Relaxed structures from a DFT study of the step SiH3CH3(g) → SiH2CH3* + H* (at two bonded surface atoms (bare Ge and bare Ge)) on otherwise H-covered Ge(110)

They can include metastable forms, forms that only their symmetry keeps from distorting, and reference structures, such as a clean host or a free molecule. Many lattices were held, and may come from another functional. Learned potentials proposed many of the starting structures, and made any amorphous part.

A slab (1 C, 60 Ge, 28 H and 1 Si atoms), relaxed in r2SCAN+rVV10 with the first 24 atoms held:
90
Lattice="12.0007 0 0 0 11.3144 0 0 0 24" pbc="T T F"
H 0 0.889 4.75
H 4 0.889 4.75
H 8.001 0.889 4.75
H 2 3.354 4.75
H 6 3.354 4.75
H 10.001 3.354 4.75
H 0 6.546 4.75
H 4 6.546 4.75
H 8.001 6.546 4.75
H 2 9.011 4.75
H 6 9.011 4.75
H 10.001 9.011 4.75
Ge 0 0 6.007
Ge 4 0 6.007
Ge 8.001 0 6.007
Ge 2 4.243 6.007
Ge 6 4.243 6.007
Ge 10.001 4.243 6.007
Ge 0 5.657 6.007
Ge 4 5.657 6.007
Ge 8.001 5.657 6.007
Ge 2 9.9 6.007
Ge 6 9.9 6.007
Ge 10.001 9.9 6.007
Ge 0.001 1.416 7.991
Ge 4 1.413 7.994
Ge 7.999 1.416 7.99
Ge 2.002 2.829 7.992
Ge 5.998 2.83 7.992
Ge 10 2.828 7.99
Ge 0.001 7.073 7.99
Ge 4 7.07 7.998
Ge 7.999 7.071 7.992
Ge 2.001 8.486 7.99
Ge 5.999 8.485 7.991
Ge 9.999 8.484 7.99
Ge 8 0 9.986
Ge 2.002 4.241 9.989
Ge 5.996 4.243 9.988
Ge 10.003 4.247 9.983
Ge 0.003 5.661 9.987
Ge 3.999 5.664 10.006
Ge 7.999 5.659 9.99
Ge 1.999 9.897 9.987
Ge 6 9.894 9.989
Ge 9.998 9.894 9.988
Ge 4.001 11.311 9.99
Ge 11.997 11.311 9.985
Ge 4 1.402 11.993
Ge 8.002 1.427 11.973
Ge 11.994 1.411 11.979
Ge 1.996 2.814 11.976
Ge 5.993 2.828 11.981
Ge 10.002 2.835 11.978
Ge 3.996 7.079 12.016
Ge 7.999 7.068 11.992
Ge 11.999 7.068 11.988
Ge 1.994 8.49 11.989
Ge 6.003 8.488 11.994
Ge 10 8.485 11.989
Ge 2.007 4.245 13.94
Ge 8.016 0.012 13.951
Ge 5.97 4.259 13.954
Ge 9.997 4.253 13.961
Ge 0.003 5.632 13.959
Ge 7.986 5.63 13.963
Ge 3.98 5.672 14.017
Ge 1.994 9.918 13.966
Ge 6.029 9.931 13.961
Ge 10.002 9.921 13.963
Ge -0.001 11.309 13.963
Ge 4.007 11.291 13.979
H 4.004 0.888 15.234
H 8.016 0.913 15.212
H 11.998 0.902 15.219
H 5.985 3.349 15.203
H 9.999 3.343 15.216
H 2.001 3.355 15.205
H 0.001 6.539 15.216
H 7.985 6.537 15.223
H 1.96 9.008 15.22
H 6.095 9.035 15.22
H 9.991 9.023 15.227
Si 3.826 6.667 16.188
H 4.279 8.079 16.216
H 2.386 6.644 16.564
H 5.891 5.664 17.129
H 4.509 4.582 17.346
C 4.827 5.628 17.379
H 4.703 5.991 18.403

A slab (1 C, 60 Ge, 28 H and 1 Si atoms), relaxed in rev-vdW-DF2 with the first 24 atoms held:
90
Lattice="12.0007 0 0 0 11.3144 0 0 0 24" pbc="T T F"
H 0 0.889 4.75
H 4 0.889 4.75
H 8.001 0.889 4.75
H 2 3.354 4.75
H 6 3.354 4.75
H 10.001 3.354 4.75
H 0 6.546 4.75
H 4 6.546 4.75
H 8.001 6.546 4.75
H 2 9.011 4.75
H 6 9.011 4.75
H 10.001 9.011 4.75
Ge 0 0 6.007
Ge 4 0 6.007
Ge 8.001 0 6.007
Ge 2 4.243 6.007
Ge 6 4.243 6.007
Ge 10.001 4.243 6.007
Ge 0 5.657 6.007
Ge 4 5.657 6.007
Ge 8.001 5.657 6.007
Ge 2 9.9 6.007
Ge 6 9.9 6.007
Ge 10.001 9.9 6.007
Ge 0 1.405 8.036
Ge 4 1.403 8.039
Ge 7.998 1.404 8.036
Ge 2.002 2.842 8.037
Ge 5.998 2.842 8.037
Ge 10 2.841 8.036
Ge 0.001 7.063 8.034
Ge 3.999 7.058 8.045
Ge 7.998 7.06 8.037
Ge 2.001 8.498 8.037
Ge 5.998 8.496 8.036
Ge 9.998 8.495 8.036
Ge 4.001 0.01 10.086
Ge 7.998 0.011 10.08
Ge 11.996 0.008 10.078
Ge 2.003 4.233 10.085
Ge 5.994 4.237 10.082
Ge 10.002 4.242 10.075
Ge 0.003 5.675 10.081
Ge 3.998 5.68 10.108
Ge 7.998 5.673 10.085
Ge 2 9.888 10.083
Ge 5.998 9.884 10.083
Ge 9.997 9.884 10.083
Ge 4 1.388 12.141
Ge 8.004 1.421 12.112
Ge 11.991 1.402 12.12
Ge 1.996 2.828 12.121
Ge 5.992 2.845 12.124
Ge 10.002 2.858 12.12
Ge 7.998 7.056 12.139
Ge 11.997 7.054 12.136
Ge 1.992 8.505 12.136
Ge 6.002 8.504 12.14
Ge 9.998 8.499 12.136
Ge 3.994 7.067 12.175
Ge 2.016 4.232 14.137
Ge 5.967 4.247 14.147
Ge 8.018 0.037 14.15
Ge 11.996 0.016 14.164
Ge 9.998 4.24 14.168
Ge 0.012 5.641 14.165
Ge 7.981 5.641 14.167
Ge 3.984 5.679 14.224
Ge 1.988 9.908 14.169
Ge 6.035 9.925 14.161
Ge 10 9.91 14.168
Ge 4.006 11.304 14.187
H 4.002 0.955 15.429
H 8.018 0.992 15.399
H 11.994 0.978 15.407
H 2.008 3.291 15.384
H 5.982 3.287 15.378
H 9.999 3.271 15.406
H 0.011 6.602 15.408
H 7.972 6.599 15.417
H 1.944 8.946 15.411
H 6.115 8.975 15.407
H 9.987 8.96 15.421
Si 3.832 6.69 16.409
H 4.293 8.111 16.437
H 2.383 6.664 16.794
H 5.919 5.682 17.337
H 4.533 4.58 17.549
C 4.848 5.635 17.593
H 4.726 5.988 18.63

A slab (1 C, 60 Ge, 28 H and 1 Si atoms), relaxed in PBEsol with the first 24 atoms held:
90
Lattice="12.0007 0 0 0 11.3144 0 0 0 24" pbc="T T F"
H 0 0.889 4.75
H 4 0.889 4.75
H 8.001 0.889 4.75
H 2 3.354 4.75
H 6 3.354 4.75
H 10.001 3.354 4.75
H 0 6.546 4.75
H 4 6.546 4.75
H 8.001 6.546 4.75
H 2 9.011 4.75
H 6 9.011 4.75
H 10.001 9.011 4.75
Ge 0 0 6.007
Ge 4 0 6.007
Ge 8.001 0 6.007
Ge 2 4.243 6.007
Ge 6 4.243 6.007
Ge 10.001 4.243 6.007
Ge 0 5.657 6.007
Ge 4 5.657 6.007
Ge 8.001 5.657 6.007
Ge 2 9.9 6.007
Ge 6 9.9 6.007
Ge 10.001 9.9 6.007
Ge 0.001 1.411 8.002
Ge 4 1.41 8.004
Ge 8 1.411 8.003
Ge 2.002 2.833 8.003
Ge 5.999 2.833 8.004
Ge 10.001 2.832 8.002
Ge 0.001 7.069 8.002
Ge 4 7.065 8.013
Ge 8 7.068 8.003
Ge 2.001 8.489 8.003
Ge 5.999 8.488 8.003
Ge 10 8.488 8.002
Ge 4.002 0.002 10.017
Ge 7.999 0.004 10.015
Ge 11.999 0 10.012
Ge 2.003 4.236 10.017
Ge 5.997 4.239 10.017
Ge 10.004 4.243 10.01
Ge 0.004 5.664 10.013
Ge 4 5.667 10.04
Ge 8 5.662 10.017
Ge 2.001 9.892 10.015
Ge 5.999 9.89 10.017
Ge 9.999 9.892 10.015
Ge 4.001 1.401 12.033
Ge 8.004 1.425 12.017
Ge 11.998 1.406 12.023
Ge 1.999 2.822 12.021
Ge 5.995 2.836 12.029
Ge 10.006 2.841 12.022
Ge -0.001 7.064 12.03
Ge 8 7.066 12.033
Ge 1.996 8.492 12.033
Ge 6.002 8.494 12.04
Ge 10.001 8.489 12.031
Ge 3.997 7.072 12.069
Ge 8.016 0.016 14.01
Ge 2.016 4.245 13.999
Ge 5.976 4.261 14.013
Ge 10.003 4.253 14.02
Ge 0.013 5.635 14.018
Ge 7.99 5.634 14.019
Ge 1.996 9.911 14.026
Ge 6.026 9.933 14.02
Ge 10.002 9.919 14.018
Ge 0.001 11.31 14.023
Ge 4.003 11.299 14.034
Ge 3.988 5.673 14.086
H 3.999 0.915 15.291
H 8.02 0.938 15.273
H 11.998 0.924 15.281
H 2.001 3.333 15.258
H 5.993 3.338 15.263
H 10.003 3.322 15.277
H 0.019 6.56 15.279
H 7.986 6.559 15.283
H 1.981 8.977 15.281
H 6.07 9.019 15.285
H 9.99 9 15.284
Si 3.832 6.692 16.25
H 4.329 8.107 16.254
H 2.372 6.715 16.609
H 5.876 5.667 17.232
H 4.462 4.601 17.454
C 4.8 5.65 17.475
H 4.67 6.037 18.499
